Relaxed structures from a DFT study of the gas-phase addition Nb((CH3)3CN)(N(CH3)2)3 + H2 → NbH((CH3)3CNH)(N(CH3)2)3

They can include metastable forms and fragments. Learned potentials proposed many of the starting structures.

A free molecule (10 C, 29 H, 4 N and 1 Nb atoms, singlet), relaxed in ωB97X-D3(BJ):
44
pbc="F F F"
Nb -0.313 0.386 -0.194
C 3.031 -2.417 0.042
H 3.599 -2.132 -0.86
H 3.283 -3.463 0.283
H 3.364 -1.776 0.873
C 1.522 -2.248 -0.192
C 0.765 -2.627 1.086
H -0.321 -2.51 0.943
H 1.074 -1.98 1.922
H 0.964 -3.674 1.362
C 1.071 -3.149 -1.352
H 1.608 -2.882 -2.277
H -0.007 -3.017 -1.531
H 1.269 -4.212 -1.137
N 1.253 -0.84 -0.497
H 1.852 -0.526 -1.254
C -1.004 0.571 2.793
H -1.997 0.354 2.377
H -1.077 1.476 3.427
H -0.716 -0.271 3.452
N -0.041 0.756 1.725
C 1.294 1.039 2.222
H 2.005 1.148 1.391
H 1.307 1.974 2.815
H 1.668 0.222 2.87
C -0.206 1.575 -2.816
H -0.89 2.387 -3.128
H 0.624 1.517 -3.545
H -0.769 0.625 -2.886
N 0.274 1.764 -1.464
C 0.98 2.998 -1.218
H 0.351 3.882 -1.442
H 1.283 3.059 -0.161
H 1.896 3.075 -1.835
C -2.585 2.144 0.193
H -3.12 2.678 -0.617
H -3.215 2.197 1.103
H -1.661 2.705 0.407
N -2.29 0.768 -0.18
C -3.499 0.027 -0.447
H -3.253 -0.994 -0.767
H -4.146 -0.038 0.452
H -4.105 0.508 -1.243
H -1.12 -1.079 -0.691
